Relaxed structures from a DFT study of an adlayer of CH2CHCH2 on Mo(321)

They can include metastable forms and reference structures, such as a clean host or a free molecule. Learned potentials proposed many of the starting structures, and made any amorphous part.

A slab (C9H15Mo66), relaxed in rev-vdW-DF2 with the first 30 atoms held:
90
Lattice="9.9571 0 0 -1.9914 11.1768 0 0 0 27.5" pbc="T T F"
Mo 0 0 6
Mo 7.966 1.863 6
Mo 5.974 3.726 6
Mo 3.983 5.588 6
Mo 1.991 7.451 6
Mo 0 9.314 6
Mo 2.987 0.532 6.841
Mo 0.996 2.395 6.841
Mo 8.961 4.258 6.841
Mo 6.97 6.121 6.841
Mo 4.978 7.983 6.841
Mo 2.987 9.846 6.841
Mo 5.974 1.065 7.683
Mo 3.983 2.927 7.683
Mo 1.991 4.79 7.683
Mo 0 6.653 7.683
Mo 7.966 8.516 7.683
Mo 5.974 10.379 7.683
Mo 8.961 1.597 8.525
Mo 6.97 3.46 8.525
Mo 4.978 5.322 8.525
Mo 2.987 7.185 8.525
Mo 0.996 9.048 8.525
Mo -0.996 10.911 8.525
Mo 3.983 0.266 9.366
Mo 1.991 2.129 9.366
Mo 0 3.992 9.366
Mo 7.966 5.854 9.366
Mo 5.974 7.717 9.366
Mo 3.983 9.58 9.366
Mo 6.99 0.808 10.216
Mo 5.001 2.666 10.223
Mo 3.001 4.528 10.214
Mo 1.016 6.398 10.209
Mo -0.979 8.255 10.22
Mo 6.992 10.125 10.229
Mo 6.011 5.049 11.022
Mo 2.022 8.771 11.044
Mo 0.024 1.324 11.064
Mo 8.005 3.179 11.088
Mo 4.017 6.905 11.059
Mo 0.03 10.63 11.075
Mo 4.982 0.004 11.891
Mo 2.996 1.864 11.883
Mo 1.01 3.72 11.876
Mo -0.97 5.598 11.901
Mo 6.967 7.464 11.883
Mo 4.987 9.327 11.881
Mo 5.991 2.371 12.744
Mo 2.021 6.095 12.736
Mo 7.994 0.512 12.782
Mo 4.036 4.238 12.75
Mo 0.017 7.982 12.764
Mo 7.971 9.809 12.779
Mo 4.992 6.654 13.449
Mo 1.017 1.092 13.511
Mo 8.977 2.963 13.541
Mo 7.023 4.843 13.54
Mo 3.006 8.533 13.496
Mo 1.013 10.37 13.478
Mo 0.084 5.345 14.237
Mo 3.899 1.56 14.329
Mo 2.024 3.537 14.286
Mo 7.964 7.117 14.336
Mo 5.873 9.018 14.331
Mo 3.986 10.984 14.292
C 2.225 0.249 15.488
C 7.529 3.797 15.456
C 4.219 7.668 15.478
H 3.111 7.954 15.537
H 1.117 0.537 15.553
H 8.491 3.262 15.714
H 4.29 6.587 15.728
H 0.306 10.344 15.743
H 6.679 3.175 15.761
C 7.47 5.198 15.912
C 8.699 5.984 16.104
C 2.851 2.537 16.209
C 4.8 9.959 16.209
C 3.088 1.107 16.306
H 1.741 2.792 16.272
H -0.34 5.342 16.314
C 5.07 8.533 16.302
H 3.686 10.184 16.265
H 6.582 5.479 16.488
H 3.424 3.187 16.882
H 8.679 6.766 16.881
H 5.36 10.621 16.88
H 3.722 0.672 17.083
H 5.705 8.109 17.084

A slab (C9H15Mo66), relaxed in rev-vdW-DF2 with the first 30 atoms held:
90
Lattice="9.9571 0 0 -1.9914 11.1768 0 0 0 27.5" pbc="T T F"
Mo 0 0 6
Mo 7.966 1.863 6
Mo 5.974 3.726 6
Mo 3.983 5.588 6
Mo 1.991 7.451 6
Mo 0 9.314 6
Mo 2.987 0.532 6.841
Mo 0.996 2.395 6.841
Mo 8.961 4.258 6.841
Mo 6.97 6.121 6.841
Mo 4.978 7.983 6.841
Mo 2.987 9.846 6.841
Mo 5.974 1.065 7.683
Mo 3.983 2.927 7.683
Mo 1.991 4.79 7.683
Mo 0 6.653 7.683
Mo 7.966 8.516 7.683
Mo 5.974 10.379 7.683
Mo 8.961 1.597 8.525
Mo 6.97 3.46 8.525
Mo 4.978 5.322 8.525
Mo 2.987 7.185 8.525
Mo 0.996 9.048 8.525
Mo -0.996 10.911 8.525
Mo 3.983 0.266 9.366
Mo 1.991 2.129 9.366
Mo 0 3.992 9.366
Mo 7.966 5.854 9.366
Mo 5.974 7.717 9.366
Mo 3.983 9.58 9.366
Mo 6.978 0.808 10.233
Mo 5.007 2.655 10.221
Mo 3.014 4.519 10.221
Mo 1.016 6.388 10.213
Mo -0.986 8.26 10.209
Mo 6.986 10.118 10.216
Mo 2.019 8.769 11.041
Mo 0.04 1.316 11.068
Mo 8.002 3.17 11.066
Mo 6.018 5.032 11.057
Mo 4.019 6.899 11.059
Mo 0.038 10.615 11.076
Mo 3.017 1.843 11.864
Mo 1.031 3.727 11.898
Mo -0.991 5.59 11.861
Mo 6.974 7.477 11.878
Mo 4.985 9.307 11.887
Mo 2.99 11.171 11.9
Mo 1.997 6.119 12.736
Mo 8.005 0.446 12.757
Mo 3.984 4.246 12.751
Mo 0.011 7.941 12.752
Mo 7.978 9.818 12.784
Mo 6.006 2.396 12.857
Mo 0.992 1.097 13.473
Mo 8.956 2.907 13.486
Mo 7.012 4.896 13.475
Mo 4.987 6.645 13.463
Mo 3.001 8.523 13.495
Mo 0.984 10.397 13.487
Mo 3.926 1.582 14.29
Mo 1.936 3.458 14.269
Mo 0.014 5.312 14.34
Mo 8.022 7.174 14.292
Mo 5.878 9.016 14.338
Mo 4.016 10.963 14.315
C 7.001 3.066 14.88
C 5.955 2.059 15.315
H 8.001 2.708 15.307
H 6.788 4.049 15.414
C 4.204 7.626 15.457
H 3.097 7.918 15.535
H 4.274 6.536 15.684
H 6.491 1.189 15.797
C 4.755 2.5 16.073
C 4.8 9.886 16.244
H 4.686 3.579 16.264
C 1.133 4.625 16.262
C -0.649 6.435 16.282
C 5.072 8.459 16.293
H 3.688 10.104 16.302
C -0.231 5.069 16.508
H 1.941 5.331 16.507
H 0.066 7.242 16.49
H 1.342 3.6 16.63
H 8.291 6.663 16.663
H 8.978 4.33 16.806
H 5.362 10.514 16.946
H 4.521 1.887 16.955
H 5.69 8.009 17.075

A slab (C12H20Mo66), relaxed in rev-vdW-DF2 with the first 30 atoms held:
98
Lattice="9.9571 0 0 -1.9914 11.1768 0 0 0 27.5" pbc="T T F"
Mo 0 0 6
Mo 7.966 1.863 6
Mo 5.974 3.726 6
Mo 3.983 5.588 6
Mo 1.991 7.451 6
Mo 0 9.314 6
Mo 2.987 0.532 6.841
Mo 0.996 2.395 6.841
Mo 8.961 4.258 6.841
Mo 6.97 6.121 6.841
Mo 4.978 7.983 6.841
Mo 2.987 9.846 6.841
Mo 5.974 1.065 7.683
Mo 3.983 2.927 7.683
Mo 1.991 4.79 7.683
Mo 0 6.653 7.683
Mo 7.966 8.516 7.683
Mo 5.974 10.379 7.683
Mo 8.961 1.597 8.525
Mo 6.97 3.46 8.525
Mo 4.978 5.322 8.525
Mo 2.987 7.185 8.525
Mo 0.996 9.048 8.525
Mo -0.996 10.911 8.525
Mo 3.983 0.266 9.366
Mo 1.991 2.129 9.366
Mo 0 3.992 9.366
Mo 7.966 5.854 9.366
Mo 5.974 7.717 9.366
Mo 3.983 9.58 9.366
Mo 6.986 0.8 10.214
Mo 4.994 2.678 10.204
Mo 3.007 4.538 10.22
Mo 1.004 6.411 10.235
Mo -0.972 8.249 10.22
Mo 6.98 10.106 10.229
Mo 0.032 1.303 11.048
Mo 8.005 3.183 11.027
Mo 4.019 6.921 11.049
Mo 0.028 10.608 11.029
Mo 6.01 5.046 11.065
Mo 2.028 8.767 11.084
Mo 4.981 0.011 11.847
Mo 2.981 1.867 11.859
Mo 1.004 3.721 11.873
Mo -0.996 5.606 11.905
Mo 6.988 7.461 11.907
Mo 4.981 9.32 11.924
Mo 7.952 0.52 12.741
Mo 5.965 2.382 12.729
Mo 3.992 4.235 12.749
Mo 2.052 6.059 12.748
Mo 7.962 9.815 12.775
Mo 0.01 7.972 12.911
Mo 1.004 1.048 13.438
Mo 8.989 2.909 13.479
Mo 7.023 4.761 13.451
Mo 4.985 6.677 13.502
Mo 2.99 8.526 13.499
Mo 1.039 10.456 13.519
Mo 3.991 1.6 14.275
Mo 1.914 3.424 14.315
Mo 0.079 5.365 14.283
Mo 7.778 7.181 14.417
Mo 5.932 9.154 14.377
Mo 4.061 11.01 14.358
C 1.03 8.702 15.056
C 0.044 7.554 15.155
C 6.182 5.735 15.405
H 2.062 8.352 15.393
C 0.269 2.032 15.451
H 9.134 2.366 15.519
H 5.053 5.95 15.47
H 6.307 4.628 15.554
H 0.639 6.708 15.646
C 0.654 10.002 15.647
H 0.312 0.948 15.7
H -0.739 7.831 15.91
H 7.419 1.707 15.979
H -0.394 10.062 15.967
C 6.745 0.869 16.155
C 5.322 1.142 16.178
H 5.095 2.232 16.24
C 0.859 4.294 16.239
C 1.133 2.868 16.286
H -0.253 4.514 16.283
C 6.975 6.543 16.325
C 6.638 7.955 16.31
H 5.524 8.107 16.289
C 5.279 10.704 16.308
H 1.349 10.396 16.393
H 6.375 10.664 16.414
H 4.706 0.558 16.881
H 1.416 4.92 16.945
H 4.762 10.052 17.025
H 1.759 2.419 17.062
H 7.588 6.083 17.106
H 7.114 8.588 17.069

A slab (C12H20Mo66), relaxed in rev-vdW-DF2 with the first 30 atoms held:
98
Lattice="9.9571 0 0 -1.9914 11.1768 0 0 0 27.5" pbc="T T F"
Mo 0 0 6
Mo 7.966 1.863 6
Mo 5.974 3.726 6
Mo 3.983 5.588 6
Mo 1.991 7.451 6
Mo 0 9.314 6
Mo 2.987 0.532 6.841
Mo 0.996 2.395 6.841
Mo 8.961 4.258 6.841
Mo 6.97 6.121 6.841
Mo 4.978 7.983 6.841
Mo 2.987 9.846 6.841
Mo 5.974 1.065 7.683
Mo 3.983 2.927 7.683
Mo 1.991 4.79 7.683
Mo 0 6.653 7.683
Mo 7.966 8.516 7.683
Mo 5.974 10.379 7.683
Mo 8.961 1.597 8.525
Mo 6.97 3.46 8.525
Mo 4.978 5.322 8.525
Mo 2.987 7.185 8.525
Mo 0.996 9.048 8.525
Mo -0.996 10.911 8.525
Mo 3.983 0.266 9.366
Mo 1.991 2.129 9.366
Mo 0 3.992 9.366
Mo 7.966 5.854 9.366
Mo 5.974 7.717 9.366
Mo 3.983 9.58 9.366
Mo 6.978 0.803 10.238
Mo 5.007 2.656 10.217
Mo 3.012 4.525 10.209
Mo 1.016 6.389 10.214
Mo -0.994 8.273 10.227
Mo 6.989 10.113 10.216
Mo 0.028 1.303 11.037
Mo 2.017 8.775 11.041
Mo 8.005 3.166 11.063
Mo 6.023 5.031 11.05
Mo 4.023 6.904 11.062
Mo 0.028 10.62 11.083
Mo 3.021 1.841 11.85
Mo 1.033 3.719 11.891
Mo -0.987 5.582 11.863
Mo 6.975 7.478 11.903
Mo 4.998 9.311 11.898
Mo 2.993 11.162 11.886
Mo 3.992 4.25 12.732
Mo 2.013 6.099 12.726
Mo 0.037 7.894 12.745
Mo 7.987 0.459 12.752
Mo 5.993 2.396 12.857
Mo 7.969 9.835 12.914
Mo 1.005 1.136 13.527
Mo 8.943 2.924 13.474
Mo 7.005 4.867 13.462
Mo 5.012 6.631 13.468
Mo 2.984 8.511 13.489
Mo 0.985 10.371 13.507
Mo 3.947 1.614 14.269
Mo 1.956 3.484 14.267
Mo 8.073 7.176 14.295
Mo 3.973 10.966 14.308
Mo 0.004 5.289 14.358
Mo 5.795 9.03 14.403
C 6.993 3.069 14.9
C -0.946 10.553 15.051
C 8.013 9.414 15.176
C 5.941 2.07 15.331
H 7.989 2.715 15.323
H 6.784 4.058 15.425
C 4.153 7.618 15.426
H 0.09 10.178 15.369
H 3.025 7.843 15.478
H 4.271 6.518 15.611
C 0.718 0.679 15.672
H -1.37 8.575 15.682
H 6.462 1.193 15.815
H 7.234 9.712 15.922
H 9.651 0.765 16.059
C 4.732 2.533 16.067
H 4.688 3.608 16.283
C 1.102 4.521 16.278
C 4.946 8.452 16.324
C 4.633 9.872 16.285
H 3.517 10.068 16.278
H 1.469 1.049 16.38
C -0.729 6.266 16.373
C -0.288 4.895 16.498
H 1.338 3.494 16.616
H 1.869 5.243 16.602
H 8.198 6.439 16.732
H -0.027 7.047 16.695
H 8.943 4.121 16.755
H 4.467 1.907 16.933
H 5.136 10.499 17.032
H 5.55 8.007 17.12

A slab (C12H20Mo66), relaxed in rev-vdW-DF2 with the first 30 atoms held:
98
Lattice="9.9571 0 0 -1.9914 11.1768 0 0 0 27.5" pbc="T T F"
Mo 0 0 6
Mo 7.966 1.863 6
Mo 5.974 3.726 6
Mo 3.983 5.588 6
Mo 1.991 7.451 6
Mo 0 9.314 6
Mo 2.987 0.532 6.841
Mo 0.996 2.395 6.841
Mo 8.961 4.258 6.841
Mo 6.97 6.121 6.841
Mo 4.978 7.983 6.841
Mo 2.987 9.846 6.841
Mo 5.974 1.065 7.683
Mo 3.983 2.927 7.683
Mo 1.991 4.79 7.683
Mo 0 6.653 7.683
Mo 7.966 8.516 7.683
Mo 5.974 10.379 7.683
Mo 8.961 1.597 8.525
Mo 6.97 3.46 8.525
Mo 4.978 5.322 8.525
Mo 2.987 7.185 8.525
Mo 0.996 9.048 8.525
Mo -0.996 10.911 8.525
Mo 3.983 0.266 9.366
Mo 1.991 2.129 9.366
Mo 0 3.992 9.366
Mo 7.966 5.854 9.366
Mo 5.974 7.717 9.366
Mo 3.983 9.58 9.366
Mo 6.984 0.816 10.227
Mo 5.002 2.658 10.208
Mo 3.005 4.521 10.226
Mo 1.01 6.405 10.227
Mo -0.973 8.246 10.208
Mo 6.988 10.11 10.226
Mo 6 5.023 11.037
Mo 0.026 10.612 11.038
Mo 0.048 1.313 11.061
Mo 7.995 3.172 11.068
Mo 4.03 6.901 11.061
Mo 2.02 8.761 11.068
Mo 5.005 0.009 11.881
Mo 3.03 1.859 11.914
Mo 0.998 3.727 11.863
Mo -0.969 5.597 11.881
Mo 7.013 7.447 11.914
Mo 4.981 9.315 11.863
Mo 4.009 4.226 12.738
Mo 7.992 9.814 12.738
Mo 7.991 0.443 12.759
Mo 2.016 6.032 12.758
Mo 5.996 2.391 12.902
Mo 0.021 7.98 12.902
Mo 0.964 1.097 13.454
Mo 8.963 2.903 13.459
Mo 7.016 4.856 13.517
Mo 4.946 6.684 13.453
Mo 2.986 8.491 13.459
Mo 1.04 10.447 13.516
Mo 3.86 1.603 14.317
Mo 0.079 5.339 14.274
Mo 7.84 7.19 14.317
Mo 4.061 10.925 14.275
Mo 1.915 3.398 14.372
Mo 5.895 8.983 14.372
C 7.069 3.109 15.045
C 1.09 8.7 15.044
C 6.058 1.981 15.189
C 0.079 7.572 15.188
H 8.098 2.717 15.347
H 2.118 8.309 15.347
H 6.607 1.134 15.705
C 6.766 4.42 15.672
H 0.628 6.727 15.707
C 0.783 10.011 15.671
H 5.283 2.317 15.914
H -0.698 7.909 15.911
H 5.744 4.525 16.061
H -0.239 10.114 16.059
C 0.949 4.213 16.341
C 4.912 9.78 16.342
C 2.782 2.505 16.354
C 1.363 2.824 16.421
H 7.52 4.762 16.392
C 6.751 8.077 16.353
C 5.33 8.391 16.412
H 1.536 10.355 16.392
H 4.593 7.595 16.541
H 3.013 1.462 16.634
H 0.624 2.032 16.558
H -0.114 4.385 16.591
H 6.984 7.032 16.626
H 3.847 9.946 16.586
H 3.454 3.224 16.845
H 1.614 4.938 16.833
H 5.572 10.501 16.846
H 7.418 8.794 16.854

A slab (C15H25Mo66), relaxed in rev-vdW-DF2 with the first 30 atoms held:
106
Lattice="9.9571 0 0 -1.9914 11.1768 0 0 0 27.5" pbc="T T F"
Mo 0 0 6
Mo 7.966 1.863 6
Mo 5.974 3.726 6
Mo 3.983 5.588 6
Mo 1.991 7.451 6
Mo 0 9.314 6
Mo 2.987 0.532 6.841
Mo 0.996 2.395 6.841
Mo 8.961 4.258 6.841
Mo 6.97 6.121 6.841
Mo 4.978 7.983 6.841
Mo 2.987 9.846 6.841
Mo 5.974 1.065 7.683
Mo 3.983 2.927 7.683
Mo 1.991 4.79 7.683
Mo 0 6.653 7.683
Mo 7.966 8.516 7.683
Mo 5.974 10.379 7.683
Mo 8.961 1.597 8.525
Mo 6.97 3.46 8.525
Mo 4.978 5.322 8.525
Mo 2.987 7.185 8.525
Mo 0.996 9.048 8.525
Mo -0.996 10.911 8.525
Mo 3.983 0.266 9.366
Mo 1.991 2.129 9.366
Mo 0 3.992 9.366
Mo 7.966 5.854 9.366
Mo 5.974 7.717 9.366
Mo 3.983 9.58 9.366
Mo 6.999 0.798 10.212
Mo 4.985 2.676 10.23
Mo 3.017 4.512 10.215
Mo 1.005 6.397 10.23
Mo -0.974 8.247 10.216
Mo 6.977 10.128 10.243
Mo 7.999 3.161 11.043
Mo 4.009 6.895 11.035
Mo 0.024 10.614 11.048
Mo 0.039 1.317 11.069
Mo 6.012 5.048 11.052
Mo 2.008 8.775 11.072
Mo 3.009 11.14 11.846
Mo 3.008 1.832 11.895
Mo 1.021 3.725 11.881
Mo -0.976 5.606 11.854
Mo 6.984 7.461 11.906
Mo 4.988 9.319 11.855
Mo 5.966 2.328 12.719
Mo 1.992 6.057 12.722
Mo 7.976 9.761 12.718
Mo -0.021 7.902 12.836
Mo 7.972 0.465 12.883
Mo 3.988 4.263 12.903
Mo 8.974 3.03 13.428
Mo 5.008 6.742 13.428
Mo 0.977 1.024 13.511
Mo 6.947 4.777 13.459
Mo 2.976 8.499 13.452
Mo 0.98 10.392 13.6
Mo 3.965 1.534 14.24
Mo 2.002 3.43 14.335
Mo 7.867 7.125 14.332
Mo 3.94 10.928 14.29
Mo -0.081 5.178 14.422
Mo 5.873 8.954 14.502
C 8.966 1.314 14.868
C 5.062 5.019 14.916
H 0.317 7.957 15.128
C 1.179 8.671 15.096
C 7.946 0.304 15.289
H 8.664 2.307 15.328
H 5.979 4.5 15.347
H 5.079 6.076 15.344
H -0.008 1.077 15.365
C 3.798 4.429 15.412
H 2.083 8.099 15.418
H -1.193 9.97 15.613
C -0.295 10.598 15.659
H 6.507 10.611 15.718
C 0.968 9.943 15.78
C 3.68 3.059 15.927
H 3.184 5.201 15.887
H 4.686 2.551 15.958
C 6.753 0.737 16.057
H 6.694 1.822 16.21
H 1.6 0.331 16.261
C 0.878 4.159 16.337
H 3.974 7.651 16.264
C 6.782 7.935 16.435
C 4.368 8.652 16.443
H 1.746 10.351 16.431
H 1.02 3.08 16.532
C -0.499 4.569 16.503
C -0.851 5.955 16.491
H 6.515 6.873 16.553
H 8.674 3.83 16.681
H -0.101 6.681 16.84
C 5.708 8.833 16.798
H 3.635 9.376 16.804
H 3.206 2.933 16.908
H 1.606 4.78 16.884
H 8.12 6.146 16.895
H 7.73 8.191 16.923
H 6.566 0.187 16.991
H 5.979 9.751 17.327

A slab (C15H25Mo66), relaxed in rev-vdW-DF2 with the first 30 atoms held:
106
Lattice="9.9571 0 0 -1.9914 11.1768 0 0 0 27.5" pbc="T T F"
Mo 0 0 6
Mo 7.966 1.863 6
Mo 5.974 3.726 6
Mo 3.983 5.588 6
Mo 1.991 7.451 6
Mo 0 9.314 6
Mo 2.987 0.532 6.841
Mo 0.996 2.395 6.841
Mo 8.961 4.258 6.841
Mo 6.97 6.121 6.841
Mo 4.978 7.983 6.841
Mo 2.987 9.846 6.841
Mo 5.974 1.065 7.683
Mo 3.983 2.927 7.683
Mo 1.991 4.79 7.683
Mo 0 6.653 7.683
Mo 7.966 8.516 7.683
Mo 5.974 10.379 7.683
Mo 8.961 1.597 8.525
Mo 6.97 3.46 8.525
Mo 4.978 5.322 8.525
Mo 2.987 7.185 8.525
Mo 0.996 9.048 8.525
Mo -0.996 10.911 8.525
Mo 3.983 0.266 9.366
Mo 1.991 2.129 9.366
Mo 0 3.992 9.366
Mo 7.966 5.854 9.366
Mo 5.974 7.717 9.366
Mo 3.983 9.58 9.366
Mo 6.994 0.795 10.218
Mo 5.007 2.669 10.22
Mo 3.008 4.541 10.21
Mo 1.003 6.393 10.218
Mo -0.982 8.26 10.217
Mo 6.988 10.117 10.229
Mo 0.019 1.316 11.036
Mo 4.006 6.913 11.045
Mo 8.003 3.191 11.091
Mo 6.016 5.036 11.078
Mo 2.034 8.751 11.057
Mo 0.034 10.65 11.053
Mo 3.018 1.892 11.867
Mo 1.011 3.738 11.853
Mo -0.992 5.614 11.911
Mo 6.98 7.429 11.87
Mo 5.009 9.319 11.913
Mo 3.026 11.168 11.863
Mo 3.973 4.21 12.738
Mo 8.015 0.514 12.82
Mo 5.96 2.314 12.76
Mo 2.003 6.062 12.79
Mo 0.012 7.92 12.759
Mo 8.007 9.743 12.772
Mo 0.978 10.383 13.399
Mo 1.025 1.187 13.502
Mo 9.008 3.024 13.478
Mo 4.997 6.71 13.493
Mo 2.947 8.527 13.496
Mo 6.939 4.765 13.625
Mo 3.97 1.541 14.292
Mo 0.048 5.335 14.285
Mo 5.861 9.005 14.317
Mo 2.073 3.467 14.423
Mo 7.927 7.169 14.424
Mo 3.825 10.793 14.368
H -1.711 9.738 14.724
C -0.965 10.619 14.82
H 8.293 0.366 14.859
C 9.174 1.137 14.934
H -0.062 10.207 15.335
H 5.034 3.782 15.41
C 0.452 0.595 15.493
C 5.952 5.728 15.548
H 8.811 1.976 15.552
C 5.976 4.29 15.596
H 4.9 6.134 15.593
C 7.16 3.541 15.74
H 7.012 2.46 15.806
C 3.132 9.707 16.118
H 0.414 6.484 16.183
C -0.696 6.578 16.196
H -0.225 8.691 16.169
H 2.487 8.814 16.152
C 4.588 9.572 16.226
C 3.189 2.595 16.347
H 7.992 3.953 16.317
H 6.574 6.235 16.292
C -1.043 7.98 16.252
H 4.893 8.511 16.344
C 2.602 11.057 16.295
H 0.843 0.957 16.448
C 7.562 8.414 16.425
H 1.516 11.11 16.423
C 1.117 3.951 16.548
H 4.249 2.587 16.633
C 2.531 3.865 16.573
H 7.42 9.493 16.557
H 0.542 3.04 16.741
H 3.126 4.774 16.704
H 2.654 1.745 16.786
H 8.785 5.905 16.927
H 0.665 4.837 16.98
H 5.086 10.208 16.976
H 5.114 0.49 17.051
H 6.916 7.837 17.099

A slab (C15H25Mo66), relaxed in rev-vdW-DF2 with the first 30 atoms held:
106
Lattice="9.9571 0 0 -1.9914 11.1768 0 0 0 27.5" pbc="T T F"
Mo 0 0 6
Mo 7.966 1.863 6
Mo 5.974 3.726 6
Mo 3.983 5.588 6
Mo 1.991 7.451 6
Mo 0 9.314 6
Mo 2.987 0.532 6.841
Mo 0.996 2.395 6.841
Mo 8.961 4.258 6.841
Mo 6.97 6.121 6.841
Mo 4.978 7.983 6.841
Mo 2.987 9.846 6.841
Mo 5.974 1.065 7.683
Mo 3.983 2.927 7.683
Mo 1.991 4.79 7.683
Mo 0 6.653 7.683
Mo 7.966 8.516 7.683
Mo 5.974 10.379 7.683
Mo 8.961 1.597 8.525
Mo 6.97 3.46 8.525
Mo 4.978 5.322 8.525
Mo 2.987 7.185 8.525
Mo 0.996 9.048 8.525
Mo -0.996 10.911 8.525
Mo 3.983 0.266 9.366
Mo 1.991 2.129 9.366
Mo 0 3.992 9.366
Mo 7.966 5.854 9.366
Mo 5.974 7.717 9.366
Mo 3.983 9.58 9.366
Mo 6.996 0.805 10.242
Mo 5.002 2.666 10.212
Mo 2.998 4.542 10.214
Mo 1.001 6.391 10.222
Mo -0.988 8.261 10.221
Mo 6.991 10.109 10.211
Mo 4.008 6.916 11.046
Mo 0.018 10.655 11.049
Mo 0.02 1.314 11.068
Mo 8.007 3.199 11.087
Mo 6.01 5.037 11.061
Mo 2.034 8.751 11.053
Mo 3.005 1.894 11.881
Mo 0.989 3.734 11.866
Mo -0.984 5.608 11.898
Mo 6.973 7.436 11.867
Mo 5.002 9.313 11.902
Mo 3.003 11.175 11.853
Mo 7.974 0.513 12.73
Mo 3.98 4.226 12.696
Mo 5.944 2.34 12.755
Mo 1.994 6.06 12.789
Mo -0.006 7.904 12.762
Mo 7.977 9.791 12.789
Mo 0.987 10.383 13.371
Mo 8.98 2.983 13.542
Mo 4.997 6.694 13.5
Mo 2.954 8.52 13.471
Mo 1.017 1.206 13.598
Mo 6.981 4.778 13.579
Mo 3.991 1.595 14.297
Mo 0.04 5.357 14.327
Mo 5.829 9.012 14.333
Mo 3.845 10.824 14.341
Mo 2.037 3.46 14.43
Mo 7.961 7.199 14.418
H -1.699 9.692 14.712
C -0.877 10.517 14.778
H 0.05 9.976 15.149
H 8.579 0.553 15.289
H 5.354 3.392 15.407
C 9.496 1.152 15.463
C 6.183 4.093 15.491
C 5.926 5.516 15.52
C 0.765 0.436 15.646
C 7.508 3.549 15.574
H 4.836 5.784 15.56
H 7.473 2.458 15.653
H 2.363 8.972 16.14
C 3.06 9.821 16.104
H 9.351 1.964 16.18
C 4.502 9.603 16.226
C 4.601 0.03 16.251
C 3.301 3.086 16.338
H 8.213 4.029 16.259
H 6.484 6.087 16.268
C -0.82 6.641 16.305
C -1.237 8.021 16.328
H 4.738 8.525 16.333
H 3.514 0.14 16.38
H 1.457 0.695 16.448
C 1.259 4.493 16.422
H 0.268 6.586 16.43
C 7.339 8.414 16.367
H -0.455 8.778 16.362
H 3.901 3.993 16.459
H 7.19 9.495 16.51
C 1.909 3.243 16.64
H 1.852 5.397 16.618
H 3.798 2.213 16.772
H 0.251 4.525 16.84
H 5.155 0.61 17.008
H 1.318 2.414 17.025
H 8.6 5.94 16.963
H 6.66 7.827 16.999
H 5.027 10.21 16.98

A slab (C15H25Mo66), relaxed in rev-vdW-DF2 with the first 30 atoms held:
106
Lattice="9.9571 0 0 -1.9914 11.1768 0 0 0 27.5" pbc="T T F"
Mo 0 0 6
Mo 7.966 1.863 6
Mo 5.974 3.726 6
Mo 3.983 5.588 6
Mo 1.991 7.451 6
Mo 0 9.314 6
Mo 2.987 0.532 6.841
Mo 0.996 2.395 6.841
Mo 8.961 4.258 6.841
Mo 6.97 6.121 6.841
Mo 4.978 7.983 6.841
Mo 2.987 9.846 6.841
Mo 5.974 1.065 7.683
Mo 3.983 2.927 7.683
Mo 1.991 4.79 7.683
Mo 0 6.653 7.683
Mo 7.966 8.516 7.683
Mo 5.974 10.379 7.683
Mo 8.961 1.597 8.525
Mo 6.97 3.46 8.525
Mo 4.978 5.322 8.525
Mo 2.987 7.185 8.525
Mo 0.996 9.048 8.525
Mo -0.996 10.911 8.525
Mo 3.983 0.266 9.366
Mo 1.991 2.129 9.366
Mo 0 3.992 9.366
Mo 7.966 5.854 9.366
Mo 5.974 7.717 9.366
Mo 3.983 9.58 9.366
Mo 6.998 0.798 10.212
Mo 4.985 2.676 10.231
Mo 3.017 4.512 10.214
Mo 1.005 6.398 10.231
Mo -0.974 8.247 10.216
Mo 6.977 10.129 10.243
Mo 7.999 3.161 11.043
Mo 4.008 6.895 11.034
Mo 0.024 10.614 11.048
Mo 0.039 1.317 11.07
Mo 6.012 5.048 11.051
Mo 2.007 8.776 11.072
Mo 3.009 11.14 11.846
Mo 3.008 1.832 11.896
Mo 1.021 3.725 11.881
Mo -0.978 5.607 11.852
Mo 6.984 7.462 11.906
Mo 4.988 9.319 11.855
Mo 5.965 2.328 12.718
Mo 1.992 6.058 12.72
Mo 7.974 9.76 12.72
Mo -0.022 7.901 12.837
Mo 7.972 0.465 12.883
Mo 3.986 4.263 12.903
Mo 8.973 3.03 13.428
Mo 5.007 6.743 13.428
Mo 0.977 1.024 13.512
Mo 6.945 4.777 13.457
Mo 2.975 8.499 13.451
Mo 0.979 10.393 13.6
Mo 3.964 1.534 14.241
Mo 2.002 3.432 14.336
Mo 7.864 7.123 14.336
Mo 3.938 10.928 14.29
Mo -0.084 5.177 14.419
Mo 5.871 8.953 14.503
C 8.966 1.315 14.867
C 5.06 5.02 14.915
H 0.308 7.948 15.115
C 1.171 8.665 15.087
C 7.945 0.307 15.288
H 8.663 2.308 15.326
H 5.978 4.502 15.347
H 5.075 6.078 15.341
H -0.008 1.081 15.365
C 3.796 4.429 15.413
H 2.073 8.093 15.413
H -1.206 9.96 15.601
C -0.309 10.589 15.65
H 6.505 10.614 15.719
C 0.954 9.934 15.776
C 3.68 3.06 15.928
H 3.185 5.202 15.89
H 4.686 2.552 15.96
C 6.752 0.743 16.054
H 6.694 1.829 16.202
H 1.584 0.319 16.257
C 0.878 4.182 16.336
H 3.957 7.67 16.258
C 6.761 7.933 16.446
C 4.355 8.671 16.434
H 1.728 10.339 16.433
H 1.035 3.106 16.537
C -0.506 4.568 16.496
C -0.886 5.949 16.475
H 6.482 6.876 16.566
H 8.679 3.817 16.677
H -0.16 6.689 16.846
C 5.694 8.843 16.798
H 3.623 9.399 16.789
H 3.207 2.934 16.91
H 1.597 4.815 16.88
H 8.073 6.112 16.865
H 7.709 8.182 16.937
H 6.565 0.198 16.99
H 5.969 9.761 17.326
